Relaxed structures: Fm-3m Ar(111) on 6H SiC(0001)B

3 cells of Ar(111) on 4 of SiC(0001)B, with [11-2] along [11-20]; the film is strained by −3.0% and −3.0% in the plane and +2.7% along its normal. The learned potential PET-MAD placed the film on the substrate, for up to three pairs of terminations. DFT then relaxed up to 6 Å on each side of the interface, with the rest of the substrate held and the rest of the film rigid, and the same atoms of each slab alone.

The interface (Ar21C36Si36), relaxed in r2SCAN+rVV10:
93
Lattice="6.1485 0 0 -3.0743 5.3248 0 0 0 57.6" pbc="T T F"
Si 0.003 1.832 7.107
Si -1.491 4.412 7.107
Si 1.49 4.412 7.108
C -0.001 0.001 7.33
C -1.518 2.674 7.361
C 1.524 2.672 7.359
C -0.001 5.307 7.359
Si 3.074 0.032 9.222
Si 1.565 2.648 9.221
Si 4.585 2.648 9.222
Si 0 0.001 9.333
C 0 1.78 9.868
C 3.074 1.776 9.887
C -1.533 4.436 9.868
C 1.532 4.436 9.868
Si 0 1.775 11.769
Si 3.074 1.775 11.769
Si -1.537 4.437 11.769
Si 1.537 4.437 11.769
C 1.537 0.887 12.395
C 4.611 0.887 12.395
C 0 3.55 12.395
C 3.074 3.55 12.395
Si 1.537 0.887 14.28
Si 4.611 0.887 14.28
Si 0 3.55 14.28
Si 3.074 3.55 14.28
C 0 0 14.905
C 3.074 0 14.905
C -1.537 2.662 14.905
C 1.537 2.662 14.905
Si 0 0 16.796
Si 3.074 0 16.796
Si -1.537 2.662 16.796
Si 1.537 2.662 16.796
C 1.537 0.887 17.427
C 4.611 0.887 17.427
C 0 3.55 17.427
C 3.074 3.55 17.427
Si 1.537 0.887 19.311
Si 4.611 0.887 19.311
Si 0 3.55 19.311
Si 3.074 3.55 19.311
C 0 1.775 19.938
C 3.074 1.775 19.938
C -1.537 4.437 19.938
C 1.537 4.437 19.938
Si 0 1.775 21.823
Si 3.074 1.775 21.823
Si -1.537 4.437 21.823
Si 1.537 4.437 21.823
C 0 0 22.448
C 3.074 0 22.448
C -1.537 2.662 22.448
C 1.537 2.662 22.448
Si 1.538 2.662 24.323
Si -1.536 2.677 24.351
Si -3.061 5.317 24.351
Si -0.012 5.318 24.351
C 0.009 1.78 24.928
C 3.067 1.78 24.928
C 1.538 4.428 24.929
C -1.536 4.437 25.091
Si -0.095 1.719 26.794
Si 3.172 1.719 26.796
Si 1.538 4.549 26.796
Si -1.536 4.437 27.12
C 4.613 0.888 27.42
C 1.538 0.991 27.494
C 0.091 3.497 27.494
C 2.986 3.498 27.495
Si 1.538 2.662 28.371
Ar -0.212 5.178 30.749
Ar -0.248 1.606 31.185
Ar 2.876 3.395 31.619
Ar -1.197 5.139 34.175
Ar 4.944 1.573 34.707
Ar 1.866 3.347 34.938
Ar 0.887 1.553 37.831
Ar 3.961 3.328 37.831
Ar 0.887 5.103 37.831
Ar 2.936 1.553 40.9
Ar -0.138 3.328 40.9
Ar 2.936 5.103 40.9
Ar 4.986 1.553 43.969
Ar 1.911 3.328 43.969
Ar -1.163 5.103 43.969
Ar 0.872 1.538 47.229
Ar 3.946 3.313 47.229
Ar 0.872 5.088 47.229
Ar 2.926 1.519 50.383
Ar -0.148 3.294 50.383
Ar 2.926 5.069 50.383

The strained slab of Fm-3m Ar(111) alone (Ar21), relaxed in r2SCAN+rVV10:
21
Lattice="6.1485 0 0 -3.0743 5.3248 0 0 0 33.6" pbc="T T F"
Ar -0.294 5.126 6.695
Ar 2.742 3.328 7.74
Ar -0.325 1.573 7.796
Ar -1.125 5.074 10.235
Ar 4.99 1.539 11.284
Ar 1.923 3.287 11.255
Ar 0.898 1.532 14.353
Ar 3.972 3.307 14.353
Ar 0.898 5.082 14.353
Ar 2.947 1.532 17.422
Ar -0.127 3.307 17.422
Ar 2.947 5.082 17.422
Ar 4.997 1.532 20.491
Ar 1.922 3.307 20.491
Ar -1.152 5.082 20.491
Ar 0.883 1.518 23.751
Ar 3.957 3.292 23.751
Ar 0.883 5.067 23.751
Ar 2.937 1.499 26.905
Ar -0.137 3.273 26.905
Ar 2.937 5.048 26.905

The interface (Ar21C36Si36), relaxed in r2SCAN+rVV10:
93
Lattice="6.1485 0 0 -3.0743 5.3248 0 0 0 57.6" pbc="T T F"
Si 1.538 0.93 7.157
Si 0.037 3.525 7.156
Si 3.036 3.524 7.156
C 0.026 1.786 7.442
C 3.053 1.784 7.438
C -1.538 4.434 7.404
C 1.537 4.404 7.441
Si -0.006 1.771 9.324
Si 3.081 1.769 9.322
Si 1.538 4.443 9.323
Si -1.538 4.436 9.415
C 3.078 0 9.957
C 6.144 0.002 9.957
C 1.538 2.662 9.975
C 4.61 2.658 9.957
Si 0 0 11.861
Si 3.074 0 11.861
Si -1.537 2.662 11.861
Si 1.537 2.662 11.861
C 0 1.775 12.493
C 3.074 1.775 12.493
C -1.537 4.437 12.493
C 1.537 4.437 12.493
Si 0 1.775 14.378
Si 3.074 1.775 14.378
Si -1.537 4.437 14.378
Si 1.537 4.437 14.378
C 1.537 0.887 15.004
C 4.611 0.887 15.004
C 0 3.55 15.004
C 3.074 3.55 15.004
Si 1.537 0.887 16.889
Si 4.611 0.887 16.889
Si 0 3.55 16.889
Si 3.074 3.55 16.889
C 0 0 17.514
C 3.074 0 17.514
C -1.537 2.662 17.514
C 1.537 2.662 17.514
Si 0 0 19.404
Si 3.074 0 19.404
Si -1.537 2.662 19.404
Si 1.537 2.662 19.404
C 1.537 0.887 20.035
C 4.611 0.887 20.035
C 0 3.55 20.035
C 3.074 3.55 20.035
Si 1.537 0.887 21.92
Si 4.611 0.887 21.92
Si 0 3.55 21.92
Si 3.074 3.55 21.92
C 0 1.775 22.546
C 3.074 1.775 22.546
C -1.537 4.437 22.546
C 1.537 4.437 22.546
Si 0 1.764 24.446
Si 3.074 1.775 24.412
Si -1.547 4.443 24.446
Si 1.547 4.443 24.446
C -1.532 2.665 25.01
C 1.532 2.665 25.01
C 0 5.319 25.01
C 0 0 25.177
Si 3.075 0.114 26.881
Si 1.636 2.605 26.88
Si 4.513 2.605 26.881
Si 0 0 27.202
C 3.075 1.774 27.515
C 0.001 1.879 27.583
C -1.447 4.386 27.585
C 1.447 4.384 27.583
Si 0 3.55 28.458
Ar 5.141 0.569 30.901
Ar 2.076 2.324 31.121
Ar -1.012 4.109 31.699
Ar 3.818 0.769 34.265
Ar 0.742 2.513 34.564
Ar -2.35 4.298 34.87
Ar -0.284 0.697 37.742
Ar 2.79 2.472 37.742
Ar -0.284 4.247 37.742
Ar 1.765 0.697 40.811
Ar -1.309 2.472 40.811
Ar 1.765 4.247 40.811
Ar 3.815 0.697 43.88
Ar 0.741 2.472 43.88
Ar -2.334 4.247 43.88
Ar -0.299 0.682 47.139
Ar 2.776 2.457 47.139
Ar -0.299 4.232 47.139
Ar 1.755 0.663 50.294
Ar -1.319 2.438 50.294
Ar 1.755 4.213 50.294

The interface (Ar21C36Si36), relaxed in r2SCAN+rVV10:
93
Lattice="6.1485 0 0 -3.0743 5.3248 0 0 0 57.6" pbc="T T F"
C -1.537 4.437 6.856
Si 4.612 0.888 7.495
Si 1.535 0.819 7.744
Si -0.059 3.586 7.747
Si 3.133 3.585 7.746
C -0.014 1.767 8.205
C 3.088 1.767 8.201
C 1.537 4.454 8.204
C -1.537 4.438 8.562
Si -0.007 1.772 10.177
Si 3.079 1.77 10.175
Si 1.537 4.445 10.175
Si -1.538 4.436 10.344
C 3.091 0.009 10.827
C 6.13 0.011 10.828
C 4.609 2.641 10.829
C 1.536 2.662 10.778
Si 0 0 12.721
Si 3.074 0 12.721
Si -1.537 2.662 12.721
Si 1.537 2.662 12.721
C 0 1.775 13.352
C 3.074 1.775 13.352
C -1.537 4.437 13.352
C 1.537 4.437 13.352
Si 0 1.775 15.237
Si 3.074 1.775 15.237
Si -1.537 4.437 15.237
Si 1.537 4.437 15.237
C 1.537 0.887 15.863
C 4.611 0.887 15.863
C 0 3.55 15.863
C 3.074 3.55 15.863
Si 1.537 0.887 17.749
Si 4.611 0.887 17.749
Si 0 3.55 17.749
Si 3.074 3.55 17.749
C 0 0 18.373
C 3.074 0 18.373
C -1.537 2.662 18.373
C 1.537 2.662 18.373
Si 0 0 20.264
Si 3.074 0 20.264
Si -1.537 2.662 20.264
Si 1.537 2.662 20.264
C 1.537 0.887 20.895
C 4.611 0.887 20.895
C 0 3.55 20.895
C 3.074 3.55 20.895
Si 1.537 0.887 22.78
Si 4.611 0.887 22.78
Si 0 3.55 22.78
Si 3.074 3.55 22.78
C 0.005 1.772 23.396
C 3.069 1.772 23.396
C -1.537 4.444 23.396
C 1.537 4.437 23.4
Si -0.017 1.785 25.297
Si 3.09 1.785 25.298
Si -1.537 4.42 25.298
Si 1.537 4.438 25.298
C -1.538 2.663 25.857
C 1.537 2.681 25.907
C 0.015 5.316 25.908
C 3.058 5.317 25.908
Si 0.216 0.128 27.802
Si 2.857 0.127 27.803
Si 1.536 2.413 27.802
Si -1.538 2.664 27.782
C -0.041 1.8 28.343
C 3.113 1.8 28.342
C -1.538 4.394 28.341
Ar 1.533 4.456 30.959
Ar 1.522 0.915 31.609
Ar -1.523 2.695 31.692
Ar 2.281 3.429 34.414
Ar -0.773 1.649 35.031
Ar -0.775 5.199 34.987
Ar 1.328 1.668 38.005
Ar -1.746 3.443 38.005
Ar 1.328 5.218 38.005
Ar 3.378 1.668 41.074
Ar 0.303 3.443 41.074
Ar -2.771 5.218 41.074
Ar -0.721 1.668 44.144
Ar 2.353 3.443 44.144
Ar -0.721 5.218 44.144
Ar 1.314 1.653 47.403
Ar -1.761 3.428 47.403
Ar 1.314 5.203 47.403
Ar 3.368 1.634 50.557
Ar 0.293 3.409 50.557
Ar -2.781 5.184 50.557
